Relaxed surfaces of Fe2TiGa (Fm-3m)

Miller indices refer to the conventional cell with roughly a = 5.8 Å. A slab's termination, or an adsorbate's site, needn't be the most stable one. Unless it was free, the lattice is the bulk crystal's, which may come from another functional.

A (311) slab (24 Fe, 12 Ga and 12 Ti atoms, net moment 42.4 μB), relaxed in r2SCAN:
48
Lattice="4.2156 0 0 0 13.9816 0 0 0 25.4852" pbc="T T F"
Ga 0 0.102 7.536
Fe 2.108 6.958 7.645
Fe 0 11.637 8.05
Ti 0 8.907 8.266
Ti 2.108 1.98 8.411
Fe 2.108 13.285 8.611
Fe 0 6.382 8.788
Ga 2.108 10.788 9.115
Ga 0 3.851 9.276
Fe 0 1.357 9.615
Fe 2.108 8.214 9.571
Ti 2.108 5.594 10.042
Ti 0 12.762 10.149
Fe 0 10.149 10.346
Fe 2.108 3.088 10.564
Ga 2.108 0.592 10.938
Ga 0 7.693 11.025
Fe 2.108 12.071 11.41
Fe 0 5.131 11.478
Ti 2.108 9.546 11.806
Ti 0 2.556 11.88
Fe 2.108 6.955 12.204
Fe 0 0.011 12.361
Ga 0 11.424 12.693
Ga 2.108 4.465 12.792
Fe 2.108 1.895 13.124
Fe 0 8.933 13.281
Ti 2.108 13.332 13.605
Ti 0 6.342 13.679
Fe 2.108 10.757 14.007
Fe 0 3.817 14.075
Ga 0 1.314 14.547
Ga 2.108 8.195 14.46
Fe 0 12.801 14.921
Fe 2.108 5.739 15.139
Ti 2.108 3.126 15.337
Ti 0 10.294 15.444
Fe 2.108 0.55 15.87
Fe 0 7.675 15.914
Ga 2.108 12.037 16.209
Ga 0 5.1 16.37
Fe 2.108 9.506 16.697
Fe 0 2.603 16.874
Ti 0 13.909 17.074
Ti 2.108 6.981 17.219
Fe 2.108 4.251 17.436
Fe 0 8.93 17.841
Ga 2.108 1.804 17.949

A (311) slab (12 Fe, 6 Ga and 6 Ti atoms, net moment 21.5 μB), relaxed in r2SCAN with the first 10 atoms held:
24
Lattice="4.2156 0 0 -2.1078 6.9908 0 0 0 25.0358" pbc="T T F"
Ga 0 3.813 10.496
Fe 0 1.271 10.945
Ti 2.108 5.72 11.394
Fe 2.108 3.178 11.844
Ga 2.108 0.636 12.293
Fe 0 5.084 12.743
Ti 0 2.542 13.192
Fe 0 0 13.641
Ga 2.108 4.449 14.091
Fe 2.108 1.907 14.54
Fe 2.108 3.258 7.149
Ti 0 5.15 7.93
Fe 0 2.596 8.247
Ga 0 0.029 8.758
Fe 2.109 4.47 9.099
Ti 2.108 1.831 9.559
Fe 0 6.295 10.065
Ti 0 6.328 14.899
Fe 0 3.791 15.412
Ga 0 1.324 15.888
Fe 2.108 5.861 16.444
Ti 2.108 3.173 16.692
Fe 2.108 0.482 16.98
Ga 0 5.04 17.499

A (100) slab (8 Fe, 4 Ga and 4 Ti atoms, net moment 15 μB), relaxed in r2SCAN with the first 8 atoms held:
16
Lattice="4.2156 0 0 0 4.2156 0 0 0 25.1331" pbc="T T F"
Ga 0 0 10.331
Ti 2.108 2.108 10.331
Fe 2.108 0 11.821
Fe 0 2.108 11.821
Ti 0 0 13.312
Ga 2.108 2.108 13.312
Fe 2.108 0 14.802
Fe 0 2.108 14.802
Ti 0 0 7.447
Ga 2.108 2.108 7.47
Fe 2.108 0 8.822
Fe 0 2.108 8.822
Ga 0 0 16.248
Ti 2.108 2.108 16.251
Fe 2.108 0 17.8
Fe 0 2.108 17.8

A (111) slab (6 Fe, 3 Ga and 3 Ti atoms, net moment 10 μB), relaxed in r2SCAN with the first 4 atoms held:
12
Lattice="4.2156 0 0 -2.1078 3.6508 0 0 0 24.1656" pbc="T T F"
Ti 2.108 1.217 10.792
Fe 0 0 11.653
Ga 0 2.434 12.513
Fe 2.108 1.217 13.374
Ti 0 2.434 7.473
Fe 2.108 1.217 8.352
Ga 0 0 9.043
Fe 0 2.434 9.836
Ti 0 0 14.173
Fe 0 2.434 15.329
Ga 2.108 1.217 15.953
Fe 0 0 16.544

A (110) slab (10 Fe, 5 Ga and 5 Ti atoms, net moment 18.1 μB), relaxed in r2SCAN:
20
Lattice="4.2156 0 0 0 5.9618 0 0 0 23.1312" pbc="T T F"
Ga 0 0 7.309
Ti 0 2.981 7.339
Fe 2.108 1.398 7.486
Fe 2.108 4.564 7.486
Fe 0 1.54 9.399
Fe 0 4.422 9.399
Ti 2.108 0 9.527
Ga 2.108 2.981 9.495
Ga 0 0 11.566
Fe 2.108 1.495 11.566
Ti 0 2.981 11.566
Fe 2.108 4.467 11.566
Ti 2.108 0 13.604
Ga 2.108 2.981 13.636
Fe 0 1.54 13.732
Fe 0 4.422 13.732
Fe 2.108 1.398 15.645
Fe 2.108 4.564 15.645
Ga 0 0 15.822
Ti 0 2.981 15.792

A (210) slab (32 Fe, 16 Ga and 16 Ti atoms, net moment 57.6 μB), relaxed in r2SCAN:
64
Lattice="5.9618 0 0 0 13.3309 0 0 0 25.3647" pbc="T T F"
Ga 0 3.943 7.521
Ti 2.981 3.944 7.535
Fe 1.383 1.922 8.19
Fe 4.578 1.922 8.19
Fe 1.611 8.774 8.288
Fe 4.351 8.774 8.288
Ga 0 13.108 8.382
Ti 2.981 13.143 8.418
Ti 0 6.675 8.863
Ga 2.981 6.682 8.871
Fe 1.469 11.106 9.106
Fe 4.492 11.106 9.106
Fe 1.525 4.649 9.343
Fe 4.436 4.649 9.343
Ti 0 2.712 10.116
Ga 2.981 2.677 10.07
Fe 1.524 0.6 10.322
Fe 4.437 0.6 10.322
Ga 0 9.28 10.256
Ti 2.981 9.28 10.289
Fe 1.44 7.259 10.942
Fe 4.521 7.259 10.942
Ti 0 11.981 11.069
Ga 2.981 11.956 11.081
Ga 0 5.193 11.364
Ti 2.981 5.226 11.379
Fe 1.505 3.213 12.139
Fe 4.457 3.213 12.139
Fe 1.484 10.196 12.23
Fe 4.478 10.196 12.23
Ti 2.981 1.124 12.448
Ga 0 1.159 12.456
Ti 0 8.208 12.917
Ga 2.981 8.173 12.909
Fe 1.497 12.466 13.135
Fe 4.465 12.466 13.135
Fe 1.476 6.118 13.226
Fe 4.486 6.118 13.226
Ti 0 4.105 13.986
Ga 2.981 4.139 14.001
Ga 0 10.707 14.284
Ti 2.981 10.682 14.296
Fe 1.54 2.073 14.423
Fe 4.421 2.073 14.423
Fe 1.456 8.731 15.042
Fe 4.505 8.731 15.042
Ti 0 0.052 15.076
Ga 2.981 0.051 15.109
Ti 2.981 6.619 15.249
Ga 0 6.655 15.294
Fe 1.456 4.683 16.022
Fe 4.506 4.683 16.022
Fe 1.512 11.556 16.258
Fe 4.45 11.556 16.258
Ga 0 2.649 16.494
Ti 2.981 2.656 16.502
Ti 0 9.52 16.947
Ga 2.981 9.554 16.983
Fe 1.37 0.557 17.076
Fe 4.592 0.557 17.076
Fe 1.598 7.41 17.175
Fe 4.364 7.41 17.175
Ti 0 5.387 17.83
Ga 2.981 5.389 17.844
